Relaxed surfaces of Ta5Ga2C3 (R-3m)

Miller indices refer to the conventional cell with roughly a = 3.1 Å, c = 48.5 Å. A slab's termination, or an adsorbate's site, needn't be the most stable one. Unless it was free, the lattice is the bulk crystal's, which may come from another functional.

A (01-12) slab (9 C, 6 Ga and 15 Ta atoms), relaxed in RPBE:
30
Lattice="3.1276 0 0 0 16.5709 0 0 0 24.6265" pbc="T T F"
Ga 0 4.709 7.613
Ta 1.564 2.477 8.365
C 0 1.097 8.786
Ta 1.564 6.742 8.792
C 0 8.039 9.499
Ta 1.564 16.396 9.741
C 0 14.851 10.246
Ga 1.564 4.431 10.324
Ta 1.564 9.02 10.633
Ta 0 2.183 10.866
Ta 1.564 13.663 11.104
Ta 0 6.528 11.317
Ga 0 11.271 11.534
C 1.564 0.826 11.612
C 1.564 7.695 12.313
Ta 0 15.981 12.313
C 1.564 14.564 13.015
Ga 0 4.119 13.092
Ta 0 8.863 13.309
Ta 1.564 1.727 13.523
Ta 0 13.207 13.761
Ta 1.564 6.37 13.994
Ga 1.564 10.96 14.302
C 0 0.54 14.38
Ta 1.564 15.565 14.886
C 0 7.351 15.127
Ta 1.564 8.649 15.835
C 0 14.293 15.841
Ta 1.564 12.914 16.261
Ga 0 10.682 17.013

A (01-12) slab with H added as an adsorbate (18 C, 12 Ga, 1 H and 30 Ta atoms), relaxed in RPBE with the first 40 atoms held:
61
Lattice="6.2553 0 0 0 16.5709 0 0 0 24.6265" pbc="T T F"
Ga 0 4.709 6.363
Ga 3.128 4.709 6.363
Ta 1.564 2.477 7.115
Ta 4.691 2.477 7.115
C 0 1.097 7.536
C 3.128 1.097 7.536
Ta 1.564 6.742 7.542
Ta 4.691 6.742 7.542
C 0 8.039 8.249
C 3.128 8.039 8.249
Ta 1.564 16.396 8.491
Ta 4.691 16.396 8.491
C 0 14.851 8.996
C 3.128 14.851 8.996
Ga 1.564 4.431 9.074
Ga 4.691 4.431 9.074
Ta 1.564 9.02 9.383
Ta 4.691 9.02 9.383
Ta 0 2.183 9.616
Ta 3.128 2.183 9.616
Ta 1.564 13.663 9.854
Ta 4.691 13.663 9.854
Ta 0 6.528 10.067
Ta 3.128 6.528 10.067
Ga 0 11.271 10.284
Ga 3.128 11.271 10.284
C 1.564 0.826 10.362
C 4.691 0.826 10.362
C 1.564 7.695 11.063
C 4.691 7.695 11.063
Ta 0 15.981 11.063
Ta 3.128 15.981 11.063
Ga 0 4.119 11.842
Ga 3.128 4.119 11.842
C 1.564 14.564 11.765
C 4.691 14.564 11.765
Ta 0 8.863 12.059
Ta 3.128 8.863 12.059
Ta 1.564 1.727 12.273
Ta 4.691 1.727 12.273
Ta 0.002 13.203 12.516
Ta 3.126 13.203 12.516
Ta 1.564 6.367 12.739
Ta 4.691 6.353 12.723
Ga 4.692 10.961 13.042
C 0 0.545 13.129
C 3.127 0.545 13.129
Ga 1.564 10.908 13.091
Ta 1.564 15.571 13.632
Ta 4.692 15.57 13.632
C 0.004 7.333 13.861
C 3.124 7.333 13.861
Ta 4.691 8.642 14.535
C 0 14.307 14.587
C 3.128 14.307 14.587
Ta 1.564 8.494 14.777
Ta 1.564 12.931 15.01
Ta 4.692 12.94 15.014
Ga 3.139 10.681 15.701
Ga 6.244 10.681 15.701
H 1.573 7.801 16.45

A (01-12) slab with H added as an adsorbate (18 C, 12 Ga, 1 H and 30 Ta atoms), relaxed in RPBE with the first 40 atoms held:
61
Lattice="6.2553 0 0 0 16.5709 0 0 0 24.6265" pbc="T T F"
Ga 0 4.709 6.363
Ga 3.128 4.709 6.363
Ta 1.564 2.477 7.115
Ta 4.691 2.477 7.115
C 0 1.097 7.536
C 3.128 1.097 7.536
Ta 1.564 6.742 7.542
Ta 4.691 6.742 7.542
C 0 8.039 8.249
C 3.128 8.039 8.249
Ta 1.564 16.396 8.491
Ta 4.691 16.396 8.491
C 0 14.851 8.996
C 3.128 14.851 8.996
Ga 1.564 4.431 9.074
Ga 4.691 4.431 9.074
Ta 1.564 9.02 9.383
Ta 4.691 9.02 9.383
Ta 0 2.183 9.616
Ta 3.128 2.183 9.616
Ta 1.564 13.663 9.854
Ta 4.691 13.663 9.854
Ta 0 6.528 10.067
Ta 3.128 6.528 10.067
Ga 0 11.271 10.284
Ga 3.128 11.271 10.284
C 1.564 0.826 10.362
C 4.691 0.826 10.362
C 1.564 7.695 11.063
C 4.691 7.695 11.063
Ta 0 15.981 11.063
Ta 3.128 15.981 11.063
Ga 0 4.119 11.842
Ga 3.128 4.119 11.842
C 1.564 14.564 11.765
C 4.691 14.564 11.765
Ta 0 8.863 12.059
Ta 3.128 8.863 12.059
Ta 1.564 1.727 12.273
Ta 4.691 1.727 12.273
Ta 0 13.201 12.508
Ta 3.128 13.2 12.508
Ta 1.567 6.372 12.741
Ta 4.688 6.372 12.741
C 0 0.537 13.131
C 3.128 0.536 13.129
Ga 1.56 10.942 13.069
Ga 4.696 10.942 13.069
Ta 1.562 15.564 13.633
Ta 4.694 15.564 13.633
C 0 7.334 13.854
C 3.128 7.361 13.875
Ta 1.556 8.62 14.622
Ta 4.699 8.62 14.622
C 0 14.277 14.576
C 3.128 14.303 14.584
Ta 1.588 12.916 15.015
Ta 4.667 12.916 15.015
Ga 3.128 10.661 15.82
Ga 0 10.842 15.781
H 0 8.956 15.923

A (01-12) slab with H added as an adsorbate (18 C, 12 Ga, 1 H and 30 Ta atoms), relaxed in RPBE with the first 40 atoms held:
61
Lattice="6.2553 0 0 0 16.5709 0 0 0 24.6265" pbc="T T F"
Ga 0 4.709 6.363
Ga 3.128 4.709 6.363
Ta 1.564 2.477 7.115
Ta 4.691 2.477 7.115
C 0 1.097 7.536
C 3.128 1.097 7.536
Ta 1.564 6.742 7.542
Ta 4.691 6.742 7.542
C 0 8.039 8.249
C 3.128 8.039 8.249
Ta 1.564 16.396 8.491
Ta 4.691 16.396 8.491
C 0 14.851 8.996
C 3.128 14.851 8.996
Ga 1.564 4.431 9.074
Ga 4.691 4.431 9.074
Ta 1.564 9.02 9.383
Ta 4.691 9.02 9.383
Ta 0 2.183 9.616
Ta 3.128 2.183 9.616
Ta 1.564 13.663 9.854
Ta 4.691 13.663 9.854
Ta 0 6.528 10.067
Ta 3.128 6.528 10.067
Ga 0 11.271 10.284
Ga 3.128 11.271 10.284
C 1.564 0.826 10.362
C 4.691 0.826 10.362
C 1.564 7.695 11.063
C 4.691 7.695 11.063
Ta 0 15.981 11.063
Ta 3.128 15.981 11.063
Ga 0 4.119 11.842
Ga 3.128 4.119 11.842
C 1.564 14.564 11.765
C 4.691 14.564 11.765
Ta 0 8.863 12.059
Ta 3.128 8.863 12.059
Ta 1.564 1.727 12.273
Ta 4.691 1.727 12.273
Ta 0 13.208 12.51
Ta 3.128 13.2 12.521
Ta 1.558 6.367 12.738
Ta 4.696 6.366 12.738
C 0 0.537 13.13
C 3.128 0.54 13.132
Ga 1.558 10.96 13.06
Ga 4.697 10.959 13.069
Ta 1.566 15.564 13.633
Ta 4.689 15.563 13.633
C 3.127 7.333 13.871
C 6.254 7.355 13.876
Ta 1.588 8.635 14.591
Ta 4.665 8.631 14.594
C 0 14.302 14.553
C 3.128 14.289 14.591
Ta 1.561 12.925 15.042
Ta 4.694 12.927 15.046
Ga 6.249 10.515 15.742
Ga 3.13 10.675 15.82
H 6.254 12.319 16.251

A (01-12) slab with OH added as an adsorbate (18 C, 12 Ga, 1 H, 1 O and 30 Ta atoms), relaxed in RPBE with the first 40 atoms held:
62
Lattice="6.2553 0 0 0 16.5709 0 0 0 24.6265" pbc="T T F"
Ga 0 4.709 6.363
Ga 3.128 4.709 6.363
Ta 1.564 2.477 7.115
Ta 4.691 2.477 7.115
C 0 1.097 7.536
C 3.128 1.097 7.536
Ta 1.564 6.742 7.542
Ta 4.691 6.742 7.542
C 0 8.039 8.249
C 3.128 8.039 8.249
Ta 1.564 16.396 8.491
Ta 4.691 16.396 8.491
C 0 14.851 8.996
C 3.128 14.851 8.996
Ga 1.564 4.431 9.074
Ga 4.691 4.431 9.074
Ta 1.564 9.02 9.383
Ta 4.691 9.02 9.383
Ta 0 2.183 9.616
Ta 3.128 2.183 9.616
Ta 1.564 13.663 9.854
Ta 4.691 13.663 9.854
Ta 0 6.528 10.067
Ta 3.128 6.528 10.067
Ga 0 11.271 10.284
Ga 3.128 11.271 10.284
C 1.564 0.826 10.362
C 4.691 0.826 10.362
C 1.564 7.695 11.063
C 4.691 7.695 11.063
Ta 0 15.981 11.063
Ta 3.128 15.981 11.063
Ga 0 4.119 11.842
Ga 3.128 4.119 11.842
C 1.564 14.564 11.765
C 4.691 14.564 11.765
Ta 0 8.863 12.059
Ta 3.128 8.863 12.059
Ta 1.564 1.727 12.273
Ta 4.691 1.727 12.273
Ta 0.002 13.202 12.515
Ta 3.125 13.202 12.514
Ta 1.563 6.376 12.729
Ta 4.691 6.355 12.72
Ga 4.688 10.959 13.043
C 0 0.546 13.13
C 3.127 0.546 13.13
Ga 1.563 10.898 13.076
Ta 1.563 15.573 13.63
Ta 4.691 15.569 13.631
C 0.001 7.34 13.847
C 3.119 7.344 13.845
Ta 4.686 8.659 14.505
C 3.13 14.309 14.587
C 6.251 14.309 14.587
Ta 1.556 8.384 14.933
Ta 1.563 12.936 15.001
Ta 4.691 12.934 15.016
Ga 3.135 10.683 15.67
Ga 6.244 10.683 15.672
O 1.576 7.529 16.658
H 0.822 7.317 17.225

A (01-12) slab with OH added as an adsorbate (18 C, 12 Ga, 1 H, 1 O and 30 Ta atoms), relaxed in RPBE with the first 40 atoms held:
62
Lattice="6.2553 0 0 0 16.5709 0 0 0 24.6265" pbc="T T F"
Ga 0 4.709 6.363
Ga 3.128 4.709 6.363
Ta 1.564 2.477 7.115
Ta 4.691 2.477 7.115
C 0 1.097 7.536
C 3.128 1.097 7.536
Ta 1.564 6.742 7.542
Ta 4.691 6.742 7.542
C 0 8.039 8.249
C 3.128 8.039 8.249
Ta 1.564 16.396 8.491
Ta 4.691 16.396 8.491
C 0 14.851 8.996
C 3.128 14.851 8.996
Ga 1.564 4.431 9.074
Ga 4.691 4.431 9.074
Ta 1.564 9.02 9.383
Ta 4.691 9.02 9.383
Ta 0 2.183 9.616
Ta 3.128 2.183 9.616
Ta 1.564 13.663 9.854
Ta 4.691 13.663 9.854
Ta 0 6.528 10.067
Ta 3.128 6.528 10.067
Ga 0 11.271 10.284
Ga 3.128 11.271 10.284
C 1.564 0.826 10.362
C 4.691 0.826 10.362
C 1.564 7.695 11.063
C 4.691 7.695 11.063
Ta 0 15.981 11.063
Ta 3.128 15.981 11.063
Ga 0 4.119 11.842
Ga 3.128 4.119 11.842
C 1.564 14.564 11.765
C 4.691 14.564 11.765
Ta 0 8.863 12.059
Ta 3.128 8.863 12.059
Ta 1.564 1.727 12.273
Ta 4.691 1.727 12.273
Ta 0 13.178 12.542
Ta 3.128 13.206 12.523
Ta 1.582 6.359 12.721
Ta 4.673 6.359 12.721
C 3.128 0.549 13.126
C 0 0.553 13.13
Ga 1.613 10.913 13.084
Ga 4.642 10.913 13.084
Ta 1.559 15.582 13.624
Ta 4.696 15.582 13.624
C 0 7.302 13.77
C 3.128 7.36 13.882
C 0 14.324 14.598
C 3.128 14.355 14.589
Ta 1.505 8.508 14.726
Ta 4.75 8.508 14.726
Ta 1.595 12.978 15.029
Ta 4.661 12.978 15.029
Ga 0 10.835 15.482
Ga 3.128 10.649 15.784
O 0 7.971 16.275
H 0 8.442 17.126

A (01-12) slab (18 C, 12 Ga and 30 Ta atoms), relaxed in RPBE with the first 40 atoms held:
60
Lattice="6.2553 0 0 0 16.5709 0 0 0 24.6265" pbc="T T F"
Ga 0 4.709 6.363
Ga 3.128 4.709 6.363
Ta 1.564 2.477 7.115
Ta 4.691 2.477 7.115
C 0 1.097 7.536
C 3.128 1.097 7.536
Ta 1.564 6.742 7.542
Ta 4.691 6.742 7.542
C 0 8.039 8.249
C 3.128 8.039 8.249
Ta 1.564 16.396 8.491
Ta 4.691 16.396 8.491
C 0 14.851 8.996
C 3.128 14.851 8.996
Ga 1.564 4.431 9.074
Ga 4.691 4.431 9.074
Ta 1.564 9.02 9.383
Ta 4.691 9.02 9.383
Ta 0 2.183 9.616
Ta 3.128 2.183 9.616
Ta 1.564 13.663 9.854
Ta 4.691 13.663 9.854
Ta 0 6.528 10.067
Ta 3.128 6.528 10.067
Ga 0 11.271 10.284
Ga 3.128 11.271 10.284
C 1.564 0.826 10.362
C 4.691 0.826 10.362
C 1.564 7.695 11.063
C 4.691 7.695 11.063
Ta 0 15.981 11.063
Ta 3.128 15.981 11.063
Ga 0 4.119 11.842
Ga 3.128 4.119 11.842
C 1.564 14.564 11.765
C 4.691 14.564 11.765
Ta 0 8.863 12.059
Ta 3.128 8.863 12.059
Ta 1.564 1.727 12.273
Ta 4.691 1.727 12.273
Ta 3.129 13.207 12.507
Ta 6.254 13.207 12.507
Ta 1.564 6.374 12.744
Ta 4.691 6.373 12.745
Ga 4.691 10.958 13.042
C 0 0.539 13.132
C 3.128 0.539 13.132
Ga 1.564 10.96 13.059
Ta 1.564 15.562 13.637
Ta 4.691 15.561 13.638
C 3.128 7.356 13.877
C 6.254 7.356 13.877
Ta 1.563 8.649 14.588
Ta 4.691 8.655 14.586
C 3.129 14.284 14.587
C 6.254 14.284 14.587
Ta 1.564 12.911 15.017
Ta 4.691 12.903 15.012
Ga 0.01 10.677 15.779
Ga 3.117 10.677 15.779

A (01-12) slab with Ga2 beyond the crystal's formula (12 C, 10 Ga and 20 Ta atoms), relaxed in r2SCAN:
42
Lattice="3.0986 0 0 0 16.3681 0 0 0 27.2023" pbc="T T F"
Ga 0 4.652 7.511
Ta 1.549 2.508 8.337
C 0 1.133 8.761
Ta 1.549 6.576 8.753
Ga 1.549 11.36 9.254
C 0 7.851 9.466
Ta 1.549 16.219 9.688
C 0 14.737 10.24
Ga 1.549 4.385 10.256
Ta 1.549 8.923 10.509
Ta 0 2.163 10.837
Ta 1.549 13.478 10.987
Ta 0 6.449 11.3
C 1.549 0.825 11.56
Ga 0 11.104 11.625
C 1.549 7.598 12.274
Ta 0 15.816 12.316
Ga 0 4.107 12.823
C 1.549 14.375 12.949
Ta 0 8.735 13.248
Ta 1.549 1.844 13.487
Ta 0 13.058 13.715
Ta 1.549 6.166 13.954
C 0 0.527 14.254
Ga 1.549 10.795 14.379
C 0 7.304 14.929
Ta 1.549 15.453 14.886
Ga 1.549 3.797 15.577
C 0 14.077 15.643
Ta 1.549 8.453 15.903
Ta 0 1.423 16.215
Ta 1.549 12.739 16.365
Ta 0 5.979 16.694
Ga 0 10.517 16.946
C 1.549 0.165 16.962
Ta 0 15.05 17.514
C 1.549 7.051 17.736
Ga 0 3.542 17.948
Ta 0 8.326 18.45
C 1.549 13.769 18.442
Ta 0 12.393 18.865
Ga 1.549 10.249 19.691

A (01-12) slab with Ga2 beyond the crystal's formula (24 C, 18 Ga and 40 Ta atoms), relaxed in r2SCAN:
82
Lattice="6.1971 0 0 0 16.3681 0 0 0 27.2023" pbc="T T F"
Ga 3.101 4.658 7.546
Ga 6.196 4.657 7.545
Ta 1.548 2.494 8.331
Ta 4.648 2.491 8.337
C 0 1.112 8.755
C 3.098 1.116 8.758
Ta 1.552 6.604 8.762
Ta 4.649 6.608 8.761
Ga 1.545 11.35 9.364
C 3.105 7.891 9.47
C 6.193 7.889 9.472
Ta 1.55 16.211 9.687
Ta 4.647 16.205 9.697
C 3.106 14.709 10.236
C 6.191 14.714 10.248
Ga 1.547 4.386 10.255
Ga 4.652 4.389 10.256
Ta 1.549 8.942 10.513
Ta 4.65 8.916 10.573
Ta 0 2.166 10.828
Ta 3.101 2.157 10.822
Ta 1.552 13.478 10.986
Ta 4.646 13.479 11.051
Ta 0.008 6.454 11.292
Ta 3.091 6.457 11.292
C 1.547 0.821 11.555
C 4.65 0.82 11.559
Ga 3.174 11.11 11.576
Ga 6.124 11.113 11.567
C 1.548 7.602 12.282
C 4.65 7.608 12.278
Ta 0.006 15.81 12.313
Ta 3.092 15.829 12.332
Ga 3.095 4.107 12.812
Ga 0.003 4.104 12.855
C 4.646 14.371 12.945
C 1.55 14.371 12.959
Ta 0.009 8.743 13.261
Ta 3.09 8.734 13.278
Ta 1.54 1.856 13.463
Ta 4.658 1.85 13.47
Ta 0.009 13.046 13.74
Ta 3.088 13.052 13.732
Ta 1.54 6.158 13.941
Ta 4.657 6.168 13.924
C 0 0.531 14.244
C 3.1 0.531 14.257
Ga 1.546 10.798 14.347
Ga 4.652 10.795 14.39
C 0.001 7.3 14.92
C 3.096 7.294 14.924
Ta 4.654 15.441 14.87
Ta 1.544 15.459 14.889
Ga 1.623 3.789 15.635
Ga 4.572 3.791 15.626
C 0.002 14.081 15.647
C 3.096 14.081 15.643
Ta 1.541 8.448 15.91
Ta 4.655 8.445 15.91
Ta 3.101 1.423 16.151
Ta 6.194 1.423 16.216
Ta 1.549 12.735 16.374
Ta 4.646 12.745 16.381
Ta 3.096 5.986 16.63
Ta 0 5.96 16.689
Ga 0.003 10.516 16.948
Ga 3.095 10.512 16.946
C 1.555 0.188 16.954
C 4.64 0.192 16.966
Ta 0 15.059 17.515
Ta 3.099 15.065 17.505
C 1.553 7.013 17.731
C 4.641 7.01 17.732
Ga 0.004 3.552 17.838
Ta 3.098 8.294 18.441
Ta 6.195 8.297 18.441
C 1.549 13.79 18.447
C 4.649 13.785 18.445
Ta 0.001 12.408 18.872
Ta 3.099 12.41 18.866
Ga 1.551 10.244 19.657
Ga 4.645 10.244 19.656

A (01-12) slab with Ga12Ta2 beyond the crystal's formula (24 C, 28 Ga and 42 Ta atoms), relaxed in r2SCAN:
94
Lattice="6.1971 0 0 0 16.3681 0 0 0 31.9385" pbc="T T F"
Ga 3.099 8.795 8.981
Ga 3.099 6.026 9.172
Ga 0 9.209 9.476
Ga 0 6.735 9.837
Ga 1.724 10.949 10.128
Ga 4.473 10.949 10.128
C 3.099 7.464 10.73
Ta 1.547 15.558 10.8
Ta 4.65 15.558 10.8
C 0 14.159 11.237
C 3.099 14.168 11.23
Ga 1.62 3.801 11.255
Ga 4.577 3.801 11.255
Ta 1.528 8.397 11.7
Ta 4.669 8.397 11.7
Ta 0 1.633 11.797
Ta 3.099 1.573 11.793
Ta 1.552 12.889 12.052
Ta 4.645 12.889 12.052
Ta 3.099 5.935 12.188
Ta 0 5.783 12.294
C 1.54 0.294 12.568
C 4.658 0.294 12.568
Ga 3.099 10.52 12.704
Ga 0 10.573 12.669
C 1.549 6.963 13.289
C 4.648 6.963 13.289
Ta 0 15.246 13.325
Ta 3.099 15.235 13.327
Ga 3.099 3.517 13.813
Ga 0 3.5 13.87
C 1.548 13.815 14.027
C 4.649 13.815 14.027
Ta 0 8.127 14.289
Ta 3.099 8.138 14.304
Ta 1.554 1.272 14.493
Ta 4.644 1.272 14.493
Ta 0 12.486 14.764
Ta 3.099 12.476 14.752
Ta 1.555 5.593 14.958
Ta 4.642 5.593 14.958
C 0 16.322 15.258
C 3.099 16.311 15.256
Ga 1.54 10.214 15.399
Ga 4.657 10.214 15.399
C 0 6.711 15.963
C 3.099 6.724 15.975
Ta 1.549 14.902 15.969
Ta 4.648 14.902 15.969
Ga 1.558 3.221 16.54
Ga 4.639 3.221 16.54
C 0 13.492 16.683
C 3.099 13.482 16.681
Ta 1.544 7.842 16.981
Ta 4.653 7.842 16.981
Ta 3.099 0.949 17.174
Ta 0 0.96 17.187
Ta 1.545 12.163 17.445
Ta 4.652 12.163 17.445
Ta 0 5.297 17.634
Ta 3.099 5.308 17.65
C 1.55 15.989 17.911
C 4.647 15.989 17.911
Ga 0 9.918 18.125
Ga 3.099 9.936 18.068
C 1.549 6.472 18.649
C 4.648 6.472 18.649
Ta 0 14.569 18.612
Ta 3.099 14.557 18.613
Ga 0 2.915 19.234
Ga 3.099 2.862 19.27
C 1.559 13.142 19.371
C 4.638 13.142 19.371
Ta 3.099 7.652 19.644
Ta 0 7.5 19.751
Ta 1.547 0.546 19.886
Ta 4.65 0.546 19.886
Ta 3.099 11.802 20.141
Ta 0 11.863 20.145
Ta 1.57 5.038 20.239
Ta 4.627 5.038 20.239
Ga 1.479 9.634 20.684
Ga 4.718 9.634 20.684
C 0 15.635 20.709
C 3.099 15.645 20.701
Ta 1.551 14.245 21.139
Ta 4.646 14.245 21.139
C 0 5.972 21.209
Ga 1.375 2.486 21.81
Ga 4.822 2.486 21.81
Ga 3.099 6.7 22.102
Ga 3.099 4.227 22.462
Ga 0 7.409 22.767
Ga 0 4.64 22.957

A (01-12) slab with C2Ga2Ta4 beyond the crystal's formula (11 C, 8 Ga and 19 Ta atoms), relaxed in r2SCAN:
38
Lattice="3.0986 0 0 0 16.3681 0 0 0 25.5694" pbc="T T F"
Ta 0 16.324 7.613
Ga 0 4.648 8.086
C 1.549 14.909 8.085
Ta 1.549 2.404 8.574
Ta 0 13.696 8.988
Ta 1.549 6.617 9.266
C 0 1.121 9.367
Ga 1.549 11.35 9.57
C 0 7.887 9.973
Ta 1.549 16.098 10.142
Ga 1.549 4.312 10.669
C 0 14.685 10.865
Ta 1.549 8.944 11.004
Ta 0 2.129 11.284
Ta 1.549 13.356 11.63
Ta 0 6.433 11.811
C 1.549 0.814 12.049
Ga 0 11.075 12.146
C 1.549 7.597 12.785
Ta 0 15.782 12.785
Ga 0 4.12 13.423
C 1.549 14.381 13.52
Ta 0 8.762 13.759
Ta 1.549 1.839 13.939
Ta 0 13.066 14.285
Ta 1.549 6.251 14.565
C 0 0.51 14.704
Ga 1.549 10.883 14.901
Ta 1.549 15.465 15.428
C 0 7.308 15.597
Ga 1.549 3.844 16
C 0 14.074 16.203
Ta 1.549 8.578 16.304
Ta 0 1.499 16.581
Ta 1.549 12.791 16.995
C 1.549 0.285 17.485
Ga 0 10.547 17.483
Ta 0 15.239 17.956

A (01-12) slab with C2Ga4Ta6 beyond the crystal's formula (11 C, 10 Ga and 21 Ta atoms), relaxed in r2SCAN:
42
Lattice="3.0986 0 0 0 16.3681 0 0 0 26.6038" pbc="T T F"
Ga 1.476 10.951 7.869
Ta 3.025 15.764 8.118
Ga 3.025 4.125 8.602
C 1.476 14.38 8.585
Ta 1.476 1.847 9.084
Ta 3.025 8.855 9.063
Ta 3.025 13.041 9.379
Ta 1.476 6.265 9.543
C 3.025 0.535 9.861
Ga 1.476 10.792 10.368
C 3.025 7.332 10.598
Ta 1.476 15.486 10.646
Ga 1.476 3.829 11.061
C 3.025 14.07 11.346
Ta 1.476 8.419 11.657
Ta 3.025 1.545 11.776
Ta 1.476 12.777 12.148
Ta 3.025 5.906 12.248
C 1.476 0.221 12.543
Ga 3.025 10.498 12.875
C 1.476 7.011 13.302
Ta 3.025 15.195 13.302
Ga 3.025 3.524 13.729
C 1.476 13.801 14.061
Ta 3.025 8.116 14.356
Ta 1.476 1.245 14.456
Ta 3.025 12.477 14.828
Ta 1.476 5.603 14.947
C 3.025 16.32 15.258
Ga 1.476 10.193 15.543
C 3.025 6.69 16.006
Ta 1.476 14.904 15.958
Ga 1.476 3.23 16.236
C 3.025 13.487 16.743
Ta 1.476 7.757 17.061
Ta 3.025 0.981 17.225
Ta 3.025 5.167 17.541
Ta 1.476 12.175 17.52
Ga 3.025 9.897 18.001
C 1.476 16.01 18.018
Ta 3.025 14.625 18.486
Ga 1.476 3.071 18.735

A (0001) slab (3 C, 2 Ga and 5 Ta atoms), relaxed in r2SCAN with the first 4 atoms held:
10
Lattice="3.0986 0 0 -1.5493 2.6834 0 0 0 29.0044" pbc="T T F"
Ga 0 0 12.09
Ta 1.549 0.894 14.256
C 0 1.789 15.516
Ta 0 0 16.822
Ta 0 0 7.484
C 0 1.789 8.663
Ta 1.549 0.894 9.912
C 1.549 0.894 18.135
Ta 0 1.789 19.389
Ga 0 0 21.599

A (01-18) slab (15 C, 10 Ga and 25 Ta atoms), relaxed in r2SCAN:
50
Lattice="3.0986 0 0 0 17.7741 0 0 0 27.359" pbc="T T F"
Ta 0 0.382 7.614
Ga 0 15.496 8.11
C 0 11.729 8.34
Ta 1.549 13.17 8.334
C 1.549 1.37 8.626
Ta 1.549 10.242 8.878
C 0 8.618 8.958
Ga 0 4.82 9.284
Ta 1.549 7.249 9.424
Ta 0 2.079 9.93
Ta 1.549 17.215 9.911
Ta 0 12.198 10.613
Ga 1.549 14.579 10.65
C 1.549 10.677 10.923
C 0 0.281 11.202
Ta 0 9.132 11.281
C 1.549 7.582 11.503
Ga 1.549 3.745 11.675
Ta 0 6.078 11.866
Ta 0 16.185 12.362
Ta 1.549 1.027 12.516
Ta 1.549 11.131 13.038
Ga 0 13.475 13.114
C 0 9.626 13.396
Ta 1.549 8.051 13.679
C 1.549 16.938 13.679
C 0 6.476 13.963
Ga 0 2.627 14.245
Ta 1.549 4.971 14.321
Ta 1.549 15.075 14.843
Ta 0 17.691 14.997
Ta 0 10.024 15.493
Ga 1.549 12.357 15.684
C 1.549 8.52 15.856
Ta 0 6.97 16.078
C 0 15.821 16.157
C 1.549 5.425 16.436
Ga 1.549 1.523 16.709
Ta 0 3.904 16.746
Ta 0 14.023 17.429
Ta 1.549 16.661 17.448
Ta 1.549 8.853 17.935
Ga 0 11.282 18.075
C 0 7.484 18.401
Ta 1.549 5.861 18.481
C 1.549 14.732 18.733
Ta 1.549 2.932 19.025
C 0 4.373 19.019
Ga 0 0.606 19.249
Ta 0 15.721 19.745

A (10-14) slab (12 C, 8 Ga and 20 Ta atoms), relaxed in r2SCAN:
40
Lattice="3.0986 0 0 0 16.6588 0 0 0 27.3591" pbc="T T F"
Ta 0 1.093 7.669
C 1.549 16.635 8.504
Ga 0 3.624 8.629
Ta 1.549 5.832 9.362
C 0 7.273 9.632
Ta 0 15.716 9.8
Ta 1.549 1.633 10.096
Ta 1.549 8.535 10.403
Ga 0 10.929 10.748
C 1.549 14.458 10.763
C 0 0.582 11.236
Ga 1.549 4.021 11.395
Ta 0 6.34 11.806
Ta 0 13.497 11.836
C 1.549 7.776 12.381
Ta 1.549 16.144 12.402
Ta 0 2.114 12.758
Ta 0 9.151 13.01
Ga 1.549 11.498 13.256
C 0 14.952 13.437
C 1.549 1.131 13.922
Ga 0 4.584 14.103
Ta 1.549 6.931 14.349
Ta 1.549 13.968 14.601
C 0 8.307 14.978
Ta 0 16.597 14.957
Ta 1.549 2.586 15.523
Ta 1.549 9.742 15.553
Ga 0 12.062 15.964
C 1.549 15.501 16.123
C 0 1.624 16.596
Ga 1.549 5.154 16.611
Ta 0 7.547 16.956
Ta 0 14.45 17.263
Ta 1.549 0.366 17.559
C 1.549 8.809 17.727
Ta 0 10.251 17.997
Ga 1.549 12.458 18.73
C 0 16.107 18.855
Ta 1.549 14.989 19.69

A (0 1 -1 17) slab (18 C, 12 Ga and 30 Ta atoms), relaxed in r2SCAN with the first 22 atoms held:
60
Lattice="3.0986 0 0 1.5493 22.2697 0 0 0 26.3723" pbc="T T F"
C 3.099 4.722 11.08
Ga 1.549 22.063 11.371
Ta 3.099 2.597 11.543
Ta 1.549 11.844 11.615
C 3.099 13.376 11.822
Ta 1.549 14.941 12.061
C 3.099 16.505 12.299
Ta 1.549 18.037 12.506
Ta 1.549 5.015 12.578
Ga 1.549 7.819 12.75
C 1.549 2.89 13.041
Ga 3.099 20.23 13.331
Ta 1.549 0.764 13.503
Ta 3.099 10.012 13.576
C 1.549 11.543 13.783
Ta 3.099 13.108 14.021
C 1.549 14.673 14.259
Ta 3.099 3.183 14.539
Ta 3.099 16.205 14.466
Ga 3.099 5.986 14.711
C 3.099 1.057 15.001
Ga 1.549 18.398 15.292
Ga 3.099 3.702 7.334
Ta 3.099 6.393 7.709
Ta 1.549 15.643 7.822
C 3.099 17.072 7.827
Ta 1.549 18.652 8.284
C 3.099 20.232 8.272
Ta 1.549 8.689 8.643
Ga 1.549 11.455 8.723
Ta 1.549 21.597 8.746
Ga 1.549 1.707 9.135
C 1.549 6.582 9.126
Ta 1.549 4.461 9.618
Ta 3.099 13.683 9.649
C 1.549 15.22 9.857
Ta 3.099 16.761 10.152
C 1.549 18.346 10.355
Ta 3.099 6.88 10.625
Ta 3.099 19.88 10.562
Ga 3.099 9.701 10.729
Ta 1.549 8.17 15.52
Ta 1.549 21.181 15.487
C 3.099 9.702 15.725
Ta 1.549 11.28 15.926
C 3.099 12.822 16.225
Ta 1.549 1.342 16.446
Ta 1.549 14.368 16.433
Ga 1.549 4.098 16.951
C 3.099 21.44 16.983
Ta 3.099 6.453 17.338
Ga 3.099 16.543 17.328
Ta 3.099 19.303 17.668
C 1.549 7.816 17.811
Ta 3.099 9.396 17.799
C 1.549 10.977 18.252
Ta 3.099 12.407 18.255
Ta 1.549 21.746 18.394
Ga 3.099 2.264 18.644
C 1.549 19.802 18.88
